Relaxed point defects in Ba5Sn4O13 (P4/mmm)

Each is one defect in a periodic cell, named by the atoms that it adds and removes. Nearby atoms may have rearranged, and its site needn't be the most stable one. Unless it was free, the lattice is the bulk crystal's, which may come from another functional.

One interstitial Sn atom (Ba80O208Sn65, charge +2), relaxed in r2SCAN:
353
Lattice="8.2783 8.2783 0 -8.2783 8.2783 0 0 0 38.1086" pbc="T T T"
O 0.022 2.027 0.01
Sn 0.013 4.132 0.023
Sn 4.116 4.132 0.023
O 0.003 6.231 -0.003
O 4.126 6.231 -0.002
O -4.173 10.305 0.01
O -2.09 8.269 0.055
O 6.218 8.269 0.055
O 2.064 4.241 0.268
Sn -6.214 9.326 1.712
Ba -2.083 2.1 1.944
Ba -2.091 6.184 1.943
Ba 2.065 6.663 1.881
Ba -2.065 10.379 1.944
Ba 2.064 10.387 1.922
Ba -2.059 14.461 1.943
O -4.124 4.125 2.023
O -8.023 8.156 1.968
O -4.404 8.157 1.968
O 0.005 8.338 2.03
O 4.124 8.34 2.03
O -0.025 12.405 2.022
Ba 2.065 14.25 1.953
O -0.251 4.213 2.091
O -3.901 12.491 2.091
Ba 2.062 3.773 2.968
O -2.087 2.086 4.637
O -2.115 6.192 4.638
O 2.068 6.209 4.553
O 2.065 10.34 4.606
O -2.058 10.364 4.636
O -2.035 14.473 4.638
O 2.066 14.486 4.618
O -6.213 10.195 4.664
Ba -8.247 8.288 4.785
Ba -4.177 8.286 4.784
Ba -0.017 8.286 4.765
Ba 4.148 8.286 4.766
Ba 0.027 12.406 4.778
Ba 4.102 12.406 4.777
Ba -0.301 4.177 4.933
Ba -3.844 12.457 4.936
O 2.066 4.132 6.541
O -0.023 2.093 6.716
Sn 2.066 2.075 6.706
O -4.161 6.226 6.701
Sn -2.115 6.234 6.725
O -0.025 6.199 6.687
Sn 2.066 6.186 6.651
O 4.157 6.199 6.691
O -2.084 8.278 6.676
O 2.065 8.252 6.677
O 6.215 8.278 6.676
Sn -2.049 10.325 6.723
O 0.007 10.319 6.692
Sn 2.066 10.331 6.69
O 4.125 10.319 6.689
Sn 6.18 10.325 6.723
O -4.124 10.371 6.713
O 2.066 12.409 6.673
Sn -2.033 14.513 6.725
O 0.014 14.504 6.698
Sn 2.066 14.485 6.705
O -2.152 4.141 6.759
O -6.212 8.276 6.753
O -1.995 12.419 6.76
O 2.064 6.145 8.728
Ba 0.005 0.004 8.821
O 2.068 2.133 8.756
Ba -0.01 4.138 8.829
O -2.08 6.241 8.769
O 6.216 6.241 8.769
Ba -4.15 8.282 8.821
Ba 0.007 8.262 8.809
Ba 4.126 8.262 8.809
O -2.059 10.31 8.771
O 6.189 10.309 8.771
O 2.068 10.353 8.753
Ba -4.135 12.416 8.829
Ba 0.012 12.41 8.819
Ba 4.121 12.409 8.819
O 2.065 14.445 8.768
O -0.003 2.068 10.808
Sn 2.067 2.069 10.841
O -2.072 4.135 10.782
O 2.067 4.136 10.837
O -4.143 6.205 10.819
Sn -2.076 6.206 10.844
O -0.002 6.201 10.806
Sn 2.067 6.2 10.825
O 4.137 6.201 10.801
O -6.212 8.279 10.772
O -2.072 8.273 10.848
O 2.067 8.265 10.767
O 6.206 8.273 10.849
O -4.141 10.346 10.812
Sn -2.067 10.341 10.844
O 0.001 10.339 10.816
Sn 2.067 10.338 10.837
O 4.133 10.339 10.82
Sn 6.202 10.341 10.844
O -2.073 12.413 10.782
O 2.067 12.408 10.848
Sn -2.068 14.484 10.844
O -0.001 14.483 10.824
Sn 2.067 14.481 10.842
O -2.068 2.093 12.885
Ba -0.003 4.135 12.912
O -6.209 6.235 12.883
O -2.069 6.175 12.885
O 2.07 6.23 12.875
Ba -4.142 8.274 12.913
Ba 0 8.27 12.909
Ba 4.134 8.27 12.909
O -6.212 10.317 12.883
O 2.065 10.306 12.882
O -2.071 10.371 12.884
Ba -4.14 12.414 12.912
Ba -0.001 12.411 12.911
Ba 4.136 12.411 12.912
O -2.079 14.453 12.885
Ba -0.002 16.552 12.913
O -0.002 2.064 14.931
O 2.068 4.134 14.901
O -4.141 6.203 14.93
Sn -2.071 6.203 14.949
O -0.001 6.202 14.926
Sn 2.068 6.204 14.945
O 4.137 6.202 14.931
O -2.072 8.273 14.902
O 6.207 8.273 14.902
Sn -6.21 10.343 14.949
O -4.141 10.343 14.927
Sn -2.071 10.343 14.949
O -0.002 10.341 14.931
Sn 2.068 10.341 14.947
O 4.137 10.341 14.925
Sn 6.207 10.343 14.949
O 2.068 12.412 14.9
Sn -2.071 14.481 14.949
O -0.002 14.482 14.925
Sn 2.068 14.483 14.948
O -2.072 4.134 14.957
O -6.21 8.274 14.956
O 2.068 8.272 14.955
O -2.071 12.412 14.957
O 2.07 2.085 16.999
Ba -0.002 4.133 17.014
O -2.069 6.224 16.999
O 2.065 6.181 16.997
O 6.209 6.224 16.999
Ba -4.141 8.272 17.014
Ba -0.002 8.271 17.013
Ba 4.136 8.271 17.013
O -2.074 10.32 16.999
O 6.204 10.32 16.999
O 2.07 10.363 16.998
Ba -4.142 12.411 17.014
Ba -0.002 12.41 17.014
Ba 4.137 12.411 17.014
O 2.065 14.459 16.998
Ba -0.002 16.55 17.014
O -2.072 4.133 19.035
O -6.211 8.272 19.034
O 2.067 8.272 19.034
O -2.072 12.411 19.035
O -0.002 2.064 19.053
O 2.068 4.133 19.074
O -4.141 6.203 19.053
Sn -2.072 6.203 19.064
O -0.002 6.202 19.057
Sn 2.068 6.202 19.063
O 4.137 6.203 19.052
O -2.071 8.272 19.074
O 6.207 8.272 19.074
Sn -6.211 10.342 19.064
O -4.141 10.341 19.057
Sn -2.071 10.341 19.065
O -0.002 10.342 19.053
Sn 2.068 10.342 19.064
O 4.137 10.341 19.058
Sn 6.207 10.341 19.064
O 2.068 12.411 19.074
Sn -2.071 14.481 19.064
O -0.002 14.481 19.058
Sn 2.068 14.48 19.064
O -2.069 2.08 21.118
Ba -0.002 4.133 21.119
O -6.208 6.22 21.118
O -2.073 6.186 21.118
O 2.07 6.22 21.118
Ba -4.141 8.272 21.119
Ba -0.002 8.272 21.119
Ba 4.137 8.272 21.119
O -6.213 10.324 21.118
O 2.066 10.325 21.118
O -2.069 10.359 21.118
Ba -4.141 12.411 21.119
Ba -0.002 12.411 21.119
Ba 4.137 12.411 21.119
O -2.074 14.464 21.118
Ba -0.002 16.55 21.119
O -0.002 2.063 23.179
O -2.071 4.134 23.194
O 2.068 4.134 23.153
O -4.141 6.203 23.178
Sn -2.071 6.203 23.173
O -0.002 6.203 23.174
Sn 2.068 6.204 23.173
O 4.138 6.203 23.179
O -6.21 8.273 23.195
O -2.071 8.273 23.158
O 2.068 8.273 23.194
O 6.207 8.273 23.158
Sn -6.21 10.342 23.173
O -4.141 10.342 23.175
Sn -2.071 10.343 23.173
O -0.001 10.342 23.178
Sn 2.068 10.342 23.173
O 4.138 10.342 23.174
Sn 6.207 10.343 23.173
O -2.071 12.412 23.194
O 2.068 12.412 23.158
Sn -2.071 14.482 23.173
O -0.001 14.481 23.173
Sn 2.068 14.482 23.173
O 2.07 2.079 25.229
Ba -0.001 4.133 25.218
O -2.069 6.215 25.229
O 2.066 6.189 25.229
O 6.21 6.215 25.229
Ba -4.141 8.273 25.218
Ba -0.002 8.272 25.218
Ba 4.138 8.272 25.218
O -2.073 10.33 25.229
O 6.204 10.33 25.229
O 2.07 10.355 25.229
Ba -4.141 12.412 25.218
Ba -0.002 12.411 25.218
Ba 4.138 12.411 25.218
O 2.066 14.468 25.229
Ba -0.002 16.551 25.218
O -0.001 2.063 27.286
O -2.07 4.133 27.28
O 2.068 4.133 27.304
O -4.14 6.202 27.289
Sn -2.071 6.203 27.278
O -0.001 6.202 27.291
Sn 2.068 6.202 27.28
O 4.137 6.202 27.286
O -6.21 8.273 27.278
O -2.072 8.272 27.299
O 2.068 8.272 27.279
O 6.207 8.272 27.299
Sn -6.21 10.343 27.279
O -4.141 10.341 27.29
Sn -2.072 10.341 27.278
O -0.002 10.341 27.288
Sn 2.068 10.342 27.278
O 4.138 10.341 27.292
Sn 6.207 10.341 27.278
O -2.072 12.411 27.281
O 2.068 12.411 27.301
Sn -2.072 14.482 27.278
O -0.002 14.481 27.293
Sn 2.068 14.48 27.277
O -2.067 2.066 29.346
Ba -0.001 4.133 29.307
O -6.209 6.21 29.344
O -2.069 6.201 29.347
O 2.069 6.207 29.349
O 6.202 6.201 29.347
Ba -4.141 8.271 29.305
Ba -0.001 8.272 29.307
Ba 4.137 8.272 29.307
O -6.212 10.338 29.348
O -2.073 10.344 29.346
O 2.067 10.334 29.345
Ba -4.142 12.412 29.307
Ba -0.003 12.41 29.305
Ba 4.139 12.41 29.304
Ba -0.002 16.55 29.305
O 0 2.067 31.407
O -2.066 4.134 31.399
O 2.068 4.135 31.407
O -4.139 6.201 31.399
Sn -2.069 6.201 31.406
O 0.001 6.2 31.408
Sn 2.068 6.206 31.41
O 4.135 6.2 31.41
O -6.211 8.272 31.404
O -2.07 8.273 31.406
O 2.068 8.272 31.406
O 6.206 8.273 31.405
Sn -6.21 10.342 31.408
O -4.142 10.346 31.405
Sn -2.072 10.344 31.405
O -0.003 10.341 31.4
Sn 2.068 10.341 31.403
O 4.139 10.341 31.398
Sn 6.209 10.344 31.405
O -2.077 12.412 31.399
O 2.068 12.411 31.39
Sn -2.074 14.48 31.406
O -0.003 14.479 31.396
Sn 2.068 14.48 31.401
Ba 0.008 4.132 33.311
Ba 4.127 4.134 33.312
Ba -4.141 8.268 33.297
Ba -0.004 8.277 33.31
Ba 4.139 8.275 33.31
Ba -0.005 12.408 33.297
Ba 4.139 12.409 33.297
Ba -0.003 16.548 33.297
O -2.069 2.076 33.475
O 2.069 2.069 33.484
O -2.063 6.191 33.476
O 2.066 6.204 33.488
O 2.07 10.343 33.47
O -2.076 10.354 33.475
O -2.077 14.469 33.476
O 2.066 14.474 33.468
O -4.114 8.266 35.949
O 8.242 8.265 35.95
O -0.069 8.277 36.002
O 4.198 8.277 36.002
O 0.003 12.404 35.982
O 4.127 12.404 35.983
Ba -2.065 2.086 36.073
Ba 2.064 2.117 36.1
O 0.108 4.129 36.069
O 4.02 4.129 36.069
Ba -2.028 6.172 36.074
Ba 2.066 6.206 36.114
Ba 6.157 6.172 36.073
Ba -2.083 10.364 36.074
Ba 2.065 10.358 36.074
Ba 2.065 14.423 36.05
Sn -4.125 4.124 38.04
O -2.058 4.132 38.024
O -4.145 6.19 38.038
Sn -4.09 8.231 37.962
Sn 8.219 8.231 37.963
O -6.214 8.27 38.012
Sn -0.032 8.303 38.047
Sn 4.16 8.303 38.047
O 2.064 8.37 38.019
O -2.092 12.41 38.023
Sn -0.025 12.402 38.04
O -0.006 14.469 38.037
O -0.045 10.351 38.064
O 4.173 10.351 38.064
O 2.064 12.381 38.07

One interstitial Sn atom (Ba80O208Sn65, charge +3, atomic moments summing to 0.8 μB), loosely relaxed in r2SCAN:
353
Lattice="8.2783 8.2783 0 -8.2783 8.2783 0 0 0 38.1086" pbc="T T T"
Sn 0.038 4.156 0.043
Sn 4.093 4.156 0.043
O -2.11 8.381 0.104
O 6.241 8.382 0.104
O 0.35 2.012 0.189
O -4.497 10.29 0.189
O 2.066 4.365 0.321
Sn -6.213 9.407 1.491
Ba 2.066 6.668 1.896
Ba 2.065 10.403 1.928
Ba -2.099 2.121 1.983
O -4.105 4.139 2.021
Ba -2.069 6.192 1.966
O -7.925 8.237 1.964
O -4.5 8.237 1.964
O 0.01 8.349 2.024
O 4.121 8.351 2.023
Ba -2.049 10.399 1.983
O -0.043 12.418 2.021
Ba 2.065 14.274 1.979
Ba -2.078 14.471 1.966
O -0.243 4.232 2.102
O -3.904 12.511 2.102
Ba 2.066 3.781 3.019
O 2.067 6.203 4.53
O -2.123 6.195 4.632
O -6.214 10.155 4.612
O 2.066 10.341 4.602
O -2.048 10.366 4.636
O 6.181 10.366 4.637
O -2.025 14.475 4.632
O 2.066 14.476 4.619
Ba -8.237 8.283 4.787
Ba -4.188 8.283 4.786
Ba -0.019 8.287 4.777
Ba 4.15 8.288 4.776
Ba 0.038 12.407 4.796
Ba 4.094 12.407 4.796
Ba -0.327 4.181 4.94
Ba -3.82 12.46 4.94
O 2.066 4.117 6.441
Sn 2.066 6.174 6.642
O -0.019 2.091 6.691
Sn 2.066 2.07 6.694
O -4.163 6.227 6.692
Sn -2.118 6.236 6.73
O -0.026 6.193 6.67
O 4.158 6.192 6.673
O 2.066 8.243 6.656
O -6.212 8.278 6.743
O -2.083 8.277 6.663
O 6.215 8.278 6.664
Sn -2.047 10.321 6.73
O 0.008 10.314 6.685
Sn 2.066 10.326 6.696
O 4.124 10.315 6.684
Sn 6.179 10.322 6.73
O -4.127 10.37 6.689
O 2.066 12.405 6.673
Sn -2.029 14.515 6.73
O 0.016 14.506 6.69
Sn 2.066 14.482 6.714
O -2.161 4.14 6.757
O -1.986 12.418 6.757
O 2.067 2.155 8.743
O 2.065 6.114 8.711
Ba -0.015 4.135 8.841
O -2.081 6.247 8.767
O 6.216 6.247 8.768
Ba -8.273 8.281 8.833
Ba -4.15 8.281 8.833
Ba 0.007 8.257 8.818
Ba 4.126 8.258 8.818
O -2.064 10.302 8.768
O 2.067 10.346 8.752
O 6.195 10.302 8.769
Ba -4.13 12.413 8.841
Ba 0.013 12.408 8.833
Ba 4.119 12.407 8.833
O 2.066 14.445 8.768
O -0.003 2.068 10.801
Sn 2.067 2.069 10.843
O -2.072 4.134 10.771
O 2.067 4.134 10.844
O -4.144 6.206 10.817
O -0.002 6.198 10.797
Sn 2.067 6.195 10.829
O 4.135 6.198 10.793
O -6.212 8.281 10.758
O -2.071 8.272 10.849
O 2.067 8.259 10.751
O 6.204 8.272 10.849
O -4.142 10.346 10.804
Sn -2.068 10.34 10.85
O 0.001 10.337 10.811
Sn 2.067 10.334 10.842
O 4.133 10.337 10.814
Sn 6.202 10.34 10.85
O -2.073 12.412 10.77
O 2.067 12.407 10.848
O -0.001 14.484 10.82
Sn 2.067 14.482 10.848
Sn -2.076 6.205 10.85
Sn -2.069 14.483 10.85
O -2.068 2.099 12.887
Ba -0.002 4.134 12.926
O -6.21 6.242 12.885
O -2.068 6.167 12.887
O 2.069 6.236 12.878
Ba -4.142 8.274 12.926
Ba 0.001 8.269 12.923
Ba 4.134 8.268 12.922
O -6.213 10.309 12.884
O 2.065 10.296 12.883
O -2.073 10.377 12.887
Ba -4.142 12.413 12.925
Ba -0.001 12.41 12.924
Ba 4.135 12.41 12.924
O -2.08 14.446 12.887
Ba -0.002 16.553 12.926
O -0.002 2.064 14.933
O 2.068 4.133 14.897
O -4.142 6.203 14.929
O -0.002 6.202 14.927
O 4.136 6.202 14.932
O -2.072 8.272 14.897
O 6.207 8.272 14.897
O -4.142 10.342 14.928
O -0.002 10.341 14.93
O 4.136 10.341 14.926
O 2.068 12.411 14.894
O -0.002 14.481 14.925
O -2.073 4.133 14.963
Sn -2.072 6.202 14.956
Sn 2.067 6.202 14.953
O -6.211 8.273 14.963
O 2.067 8.271 14.963
Sn -6.211 10.342 14.955
Sn -2.072 10.342 14.956
Sn 2.067 10.34 14.954
Sn 6.206 10.342 14.956
O -2.071 12.411 14.963
Sn -2.072 14.481 14.956
Sn 2.067 14.482 14.955
O 2.069 2.091 17.002
Ba -0.002 4.132 17.021
O -2.07 6.23 17.002
O 2.065 6.174 17.001
O 6.209 6.23 17.002
Ba -4.142 8.271 17.021
Ba -0.002 8.27 17.021
Ba 4.136 8.27 17.021
O -2.073 10.313 17.002
O 6.203 10.313 17.002
O 2.069 10.369 17.001
Ba -4.142 12.41 17.021
Ba -0.002 12.41 17.021
Ba 4.137 12.41 17.021
O 2.065 14.451 17.001
Ba -0.003 16.55 17.022
O -2.072 4.132 19.031
O -6.211 8.271 19.031
O 2.067 8.271 19.031
O -2.072 12.41 19.031
O -0.002 2.062 19.055
O 2.067 4.132 19.081
O -4.141 6.201 19.055
Sn -2.072 6.201 19.066
O -0.002 6.201 19.059
Sn 2.067 6.2 19.065
O 4.137 6.201 19.054
O -2.072 8.271 19.081
O 6.207 8.271 19.081
Sn -6.211 10.341 19.066
O -4.141 10.34 19.059
Sn -2.072 10.34 19.066
O -0.002 10.341 19.055
Sn 2.067 10.34 19.065
O 4.137 10.34 19.059
Sn 6.206 10.34 19.066
O 2.067 12.41 19.081
Sn -2.072 14.48 19.066
O -0.002 14.479 19.059
Sn 2.067 14.479 19.066
O -2.07 2.083 21.118
Ba -0.002 4.131 21.117
O -6.209 6.222 21.118
O -2.074 6.18 21.118
O 2.07 6.222 21.118
Ba -4.141 8.27 21.117
Ba -0.002 8.27 21.117
Ba 4.137 8.27 21.117
O -6.213 10.318 21.117
O 2.065 10.318 21.118
O -2.069 10.361 21.118
Ba -4.142 12.409 21.117
Ba -0.002 12.409 21.117
Ba 4.137 12.409 21.117
O -2.074 14.458 21.118
Ba -0.002 16.548 21.117
O -0.002 2.061 23.18
O -2.072 4.131 23.197
O 2.068 4.131 23.156
O -4.141 6.2 23.18
Sn -2.071 6.2 23.168
O -0.002 6.201 23.176
Sn 2.068 6.202 23.168
O 4.137 6.2 23.181
O -6.211 8.27 23.198
O -2.072 8.27 23.157
O 2.068 8.271 23.198
O 6.207 8.27 23.157
Sn -6.211 10.34 23.167
O -4.141 10.339 23.175
Sn -2.071 10.341 23.168
O -0.002 10.34 23.18
Sn 2.068 10.339 23.168
O 4.137 10.34 23.176
Sn 6.207 10.341 23.168
O -2.071 12.41 23.197
O 2.068 12.41 23.158
Sn -2.071 14.479 23.168
O -0.002 14.479 23.176
Sn 2.068 14.48 23.168
O 2.07 2.075 25.225
Ba -0.002 4.131 25.205
O -2.069 6.213 25.226
O 2.066 6.187 25.226
O 6.209 6.213 25.226
Ba -4.141 8.27 25.205
Ba -0.002 8.269 25.206
Ba 4.137 8.269 25.206
O -2.074 10.327 25.225
O 6.205 10.327 25.225
O 2.07 10.352 25.226
Ba -4.141 12.409 25.205
Ba -0.002 12.409 25.205
Ba 4.138 12.409 25.205
O 2.066 14.465 25.226
Ba -0.002 16.548 25.205
O -0.001 2.059 27.289
O -2.07 4.13 27.284
O 2.068 4.13 27.301
O -4.14 6.199 27.29
Sn -2.07 6.201 27.269
O -0.001 6.199 27.293
Sn 2.068 6.199 27.27
O 4.137 6.198 27.289
O -6.21 8.27 27.282
O -2.071 8.269 27.3
O 2.068 8.269 27.284
O 6.207 8.269 27.3
Sn -6.21 10.34 27.267
O -4.141 10.338 27.293
Sn -2.072 10.338 27.268
O -0.002 10.338 27.29
Sn 2.068 10.339 27.269
O 4.138 10.338 27.294
Sn 6.207 10.338 27.268
O -2.071 12.409 27.284
O 2.068 12.408 27.302
Sn -2.072 14.479 27.269
O -0.002 14.478 27.294
Sn 2.068 14.477 27.268
Ba -0.001 4.13 29.289
O -2.069 6.2 29.345
O 2.069 6.201 29.348
Ba -4.14 8.267 29.287
Ba -0.001 8.269 29.291
Ba 4.136 8.269 29.29
O -6.212 10.339 29.344
O -2.072 10.339 29.344
O 2.066 10.332 29.344
O 6.211 10.339 29.344
Ba -4.141 12.409 29.289
Ba -0.002 12.407 29.288
Ba 4.138 12.407 29.288
O -2.077 14.478 29.345
O 2.069 14.483 29.342
Ba -0.003 16.546 29.287
O -0.002 2.063 31.415
O -2.064 4.13 31.406
O 2.068 4.131 31.422
O -4.138 6.197 31.409
Sn -2.067 6.197 31.397
O 0.001 6.194 31.418
Sn 2.068 6.202 31.404
O 4.134 6.194 31.42
O -6.211 8.267 31.405
O -2.069 8.269 31.418
O 2.068 8.268 31.414
O 6.205 8.269 31.418
Sn -6.21 10.336 31.392
O -4.141 10.341 31.412
Sn -2.071 10.341 31.394
O -0.003 10.337 31.407
Sn 2.068 10.338 31.396
O 4.138 10.337 31.404
Sn 6.207 10.341 31.394
O -2.079 12.409 31.406
O 2.068 12.409 31.4
Sn -2.075 14.475 31.397
O -0.004 14.475 31.407
Sn 2.068 14.477 31.392
Ba 0.008 4.129 33.29
Ba 4.127 4.129 33.289
Ba -4.136 8.265 33.275
Ba -0.002 8.274 33.292
Ba 4.137 8.274 33.292
Ba -0.004 12.407 33.277
Ba 4.139 12.407 33.277
Ba -0.008 16.542 33.275
O -2.073 2.079 33.474
O -2.06 6.182 33.479
O 2.067 6.2 33.497
O -6.21 10.338 33.468
O 2.069 10.34 33.474
O -2.071 10.357 33.474
O -2.081 14.461 33.479
O 2.067 14.476 33.473
Ba 2.066 2.1 36.021
O -4.143 4.156 35.997
O -4.068 8.329 35.959
O -0.098 8.286 36.01
O 4.229 8.285 36.009
O 8.199 8.33 35.96
Ba -2.055 10.363 36.037
Ba 6.186 10.363 36.037
O -0.004 12.434 35.997
Ba 2.065 14.392 36.033
O 0.129 4.075 36.105
O 4.002 4.074 36.105
Ba -2.015 6.162 36.055
Ba 2.066 6.216 36.104
Ba 6.147 6.162 36.055
Ba 2.065 10.367 36.07
O -6.213 8.161 37.945
O -2.025 4.043 38.028
Sn -4.114 4.127 38.049
Sn -4.083 8.215 37.955
Sn 8.214 8.216 37.955
Sn -0.035 8.319 38.05
O 2.065 8.347 37.997
Sn 4.166 8.32 38.049
O -2.123 12.322 38.029
Sn -0.034 12.405 38.049
O -4.06 6.196 38.064
O -0.056 6.247 38.094
O 4.187 6.248 38.094
O -0.003 10.363 38.06
O 4.134 10.363 38.059
O 2.065 12.431 38.075
O -0.087 14.475 38.063
